Relaxed structures: Pm-3m CsPbF3(110) on Pnma Sb2Se3(100)

3 cells of CsPbF3(110) on 2 of Sb2Se3(100), with [1-11] along [010]; the film is strained by −1.1% and −4.0% in the plane and +2.9% along its normal. The learned potential PET-MAD placed the film on the substrate, for up to three pairs of terminations. DFT then relaxed up to 6 Å on each side of the interface, with the rest of the substrate held and the rest of the film rigid, and the same atoms of each slab alone.

The interface (18 Cs, 54 F, 18 Pb, 32 Sb and 48 Se atoms), relaxed in r2SCAN+rVV10:
170
Lattice="7.983 0 0 0 11.6356 0 0 0 57.6" pbc="T T F"
Se 0.994 2.22 6.81
Se 4.985 2.22 6.81
Se 2.988 5.281 7.628
Se 6.979 5.281 7.628
Sb 2.986 0.526 7.682
Sb 6.977 0.526 7.682
Se 0.997 10.084 8.806
Se 4.989 10.084 8.806
Sb 0.992 4.043 8.872
Sb 4.984 4.043 8.872
Sb 2.988 7.879 9.789
Sb 6.979 7.879 9.789
Se 2.992 1.492 10.06
Se 6.983 1.492 10.06
Se 0.994 6.416 10.892
Se 4.985 6.416 10.892
Sb 0.993 11.212 11.135
Sb 4.984 11.212 11.135
Se 2.994 9.385 11.96
Se 6.985 9.385 11.96
Se 0.998 3.567 12.914
Se 4.989 3.567 12.914
Sb 2.994 5.378 13.694
Sb 6.985 5.378 13.694
Se 2.994 0.633 13.906
Se 6.985 0.633 13.906
Se 0.998 7.304 14.795
Se 4.989 7.304 14.795
Sb 0.998 1.996 15.076
Sb 4.989 1.996 15.076
Sb 2.994 9.64 15.795
Sb 6.985 9.64 15.795
Se 2.994 4.331 16.075
Se 6.985 4.331 16.075
Se 0.998 11.002 16.965
Se 4.989 11.002 16.965
Sb 0.998 6.258 17.177
Sb 4.989 6.258 17.177
Se 2.994 8.068 17.956
Se 6.985 8.068 17.956
Se 0.998 2.251 18.911
Se 4.989 2.251 18.911
Sb 2.994 0.44 19.69
Sb 6.985 0.44 19.69
Se 2.994 5.184 19.902
Se 6.985 5.184 19.902
Se 0.998 10.149 20.792
Se 4.989 10.149 20.792
Sb 0.998 3.822 21.072
Sb 4.989 3.822 21.072
Sb 2.994 7.814 21.791
Sb 6.985 7.814 21.791
Se 2.994 1.487 22.072
Se 6.985 1.487 22.072
Se 0.998 6.451 22.961
Se 4.989 6.451 22.961
Sb 0.998 11.196 23.174
Sb 4.989 11.196 23.174
Se 2.994 9.385 23.953
Se 6.985 9.385 23.953
Se 0.99 3.546 24.89
Se 4.982 3.548 24.854
Sb 2.964 5.406 25.665
Sb 7.012 5.429 25.67
Se 2.979 0.605 25.953
Se 6.981 0.599 25.959
Se 0.989 7.288 26.736
Se 4.988 7.288 26.74
Sb 0.988 2.01 27.039
Sb 4.982 2.14 27.054
Sb 6.963 9.839 27.9
Sb 2.986 9.879 27.858
Se 3.018 4.277 28.007
Se 6.947 4.278 28.009
Sb 5.001 6.195 29.056
Sb 1.016 6.384 29.224
Se 4.97 11.048 29.192
Se 0.99 11.056 29.182
Se 3.007 8.036 29.9
Se 6.964 8.023 29.937
F 3.689 2.563 31.567
F 1.142 6.343 31.703
F 6.694 10.5 32.396
Pb 2.067 1.291 32.501
Pb 7.322 5.228 32.644
Pb 4.948 9.136 32.729
Cs 6.01 1.492 32.844
F 0.698 3.264 32.873
Cs 1.036 9.091 32.911
Cs 3.335 5.053 32.964
F 3.57 11.119 33.059
F 6.49 7.326 33.293
F 3.101 2.147 34.289
F 3.453 7.799 34.279
F 0.828 0.436 34.441
F 6.076 4.302 34.438
F 0.601 5.682 34.379
F 5.49 9.674 34.815
Pb 1.927 7.101 36.046
Pb 7.232 10.976 36
Cs 0.616 3.14 36.059
Pb 4.578 3.226 36.077
Cs 3.223 11.036 36.14
Cs 5.92 7.066 36.193
F 5.958 1.359 36.416
F 3.281 5.225 36.443
F 0.678 9.155 36.388
F 0.582 0.286 37.741
F 3.243 2.225 37.741
F 5.904 4.164 37.741
F 0.582 6.104 37.741
F 3.243 8.043 37.741
F 5.904 9.982 37.741
Pb 1.913 1.256 39.488
Cs 5.904 1.256 39.488
F 0.582 3.195 39.488
Cs 3.243 5.134 39.488
Pb 7.235 5.134 39.488
F 5.904 7.073 39.488
Cs 0.582 9.013 39.488
Pb 4.574 9.013 39.488
F 3.243 10.952 39.488
F 0.582 0.286 41.234
F 3.243 2.225 41.234
F 5.904 4.164 41.234
F 0.582 6.104 41.234
F 3.243 8.043 41.234
F 5.904 9.982 41.234
F 5.904 1.256 42.981
Cs 0.582 3.195 42.981
Pb 4.574 3.195 42.981
F 3.243 5.134 42.981
Pb 1.913 7.073 42.981
Cs 5.904 7.073 42.981
F 0.582 9.013 42.981
Cs 3.243 10.952 42.981
Pb 7.235 10.952 42.981
F 0.582 0.286 44.728
F 3.243 2.225 44.728
F 5.904 4.164 44.728
F 0.582 6.104 44.728
F 3.243 8.043 44.728
F 5.904 9.982 44.728
F 0.662 3.28 46.124
F 5.984 7.158 46.124
F 3.323 11.037 46.124
Pb 1.927 1.284 46.443
Cs 5.926 1.264 46.399
Cs 3.265 5.143 46.399
Pb 7.248 5.162 46.443
Cs 0.604 9.021 46.399
Pb 4.587 9.041 46.443
F 0.391 0.078 48.065
F 3.356 2.309 48.134
F 5.713 3.956 48.065
F 0.695 6.188 48.134
F 3.052 7.835 48.065
F 6.017 10.066 48.134
F 6.161 1.423 49.489
F 3.5 5.301 49.489
F 0.839 9.18 49.489
Cs 0.719 3.267 49.584
Cs 6.041 7.146 49.584
Cs 3.38 11.024 49.584
Pb 4.725 3.303 49.947
Pb 2.064 7.181 49.947
Pb 7.386 11.06 49.947
F 1.105 0.664 50.727
F 6.427 4.543 50.727
F 3.766 8.421 50.727

The strained slab of Pm-3m CsPbF3(110) alone (18 Cs, 54 F and 18 Pb atoms), relaxed in r2SCAN+rVV10:
90
Lattice="7.983 0 0 0 11.6356 0 0 0 32" pbc="T T F"
F 3.786 2.577 6.556
F 1.126 6.455 6.556
F 6.448 10.334 6.556
Pb 2.089 1.331 7.309
Pb 7.411 5.21 7.309
Pb 4.75 9.089 7.309
Cs 6.059 1.302 7.685
Cs 3.398 5.181 7.685
Cs 0.737 9.059 7.685
F 0.87 3.331 7.77
F 6.192 7.21 7.77
F 3.531 11.088 7.77
F 0.725 0.328 9.123
F 6.048 4.207 9.122
F 3.386 8.085 9.122
F 3.056 1.963 9.194
F 0.395 5.841 9.194
F 5.717 9.72 9.194
Cs 0.611 3.178 10.836
Pb 4.594 3.195 10.809
Pb 1.933 7.073 10.809
Cs 5.933 7.057 10.836
Cs 3.272 10.935 10.836
Pb 7.255 10.952 10.809
F 5.997 1.327 11.138
F 3.335 5.207 11.138
F 0.674 9.085 11.138
F 0.591 0.251 12.504
F 3.252 2.19 12.504
F 5.913 4.129 12.504
F 0.591 6.069 12.504
F 3.252 8.008 12.504
F 5.913 9.947 12.504
Pb 1.922 1.22 14.251
Cs 5.913 1.22 14.251
F 0.591 3.16 14.251
Cs 3.252 5.099 14.251
Pb 7.244 5.099 14.251
F 5.913 7.038 14.251
Cs 0.591 8.977 14.251
Pb 4.583 8.977 14.251
F 3.252 10.917 14.251
F 0.591 0.251 15.997
F 3.252 2.19 15.997
F 5.913 4.129 15.997
F 0.591 6.069 15.997
F 3.252 8.008 15.997
F 5.913 9.947 15.997
F 5.913 1.22 17.744
Cs 0.591 3.16 17.744
Pb 4.583 3.16 17.744
F 3.252 5.099 17.744
Pb 1.922 7.038 17.744
Cs 5.913 7.038 17.744
F 0.591 8.977 17.744
Cs 3.252 10.917 17.744
Pb 7.244 10.917 17.744
F 0.591 0.251 19.491
F 3.252 2.19 19.491
F 5.913 4.129 19.491
F 0.591 6.069 19.491
F 3.252 8.008 19.491
F 5.913 9.947 19.491
F 0.671 3.244 20.887
F 5.993 7.123 20.887
F 3.332 11.001 20.887
Pb 1.935 1.249 21.206
Cs 5.935 1.229 21.162
Cs 3.274 5.107 21.162
Pb 7.257 5.127 21.206
Cs 0.613 8.986 21.162
Pb 4.596 9.006 21.206
F 0.4 0.043 22.828
F 5.722 3.921 22.828
F 3.061 7.8 22.828
F 3.365 2.274 22.897
F 0.704 6.152 22.897
F 6.026 10.031 22.897
F 6.17 1.388 24.252
Cs 0.728 3.232 24.346
F 3.509 5.266 24.252
Cs 6.05 7.111 24.346
F 0.848 9.145 24.252
Cs 3.389 10.989 24.346
Pb 4.734 3.268 24.71
Pb 2.073 7.146 24.71
Pb 7.395 11.025 24.71
F 1.114 0.629 25.489
F 6.436 4.508 25.489
F 3.775 8.386 25.489
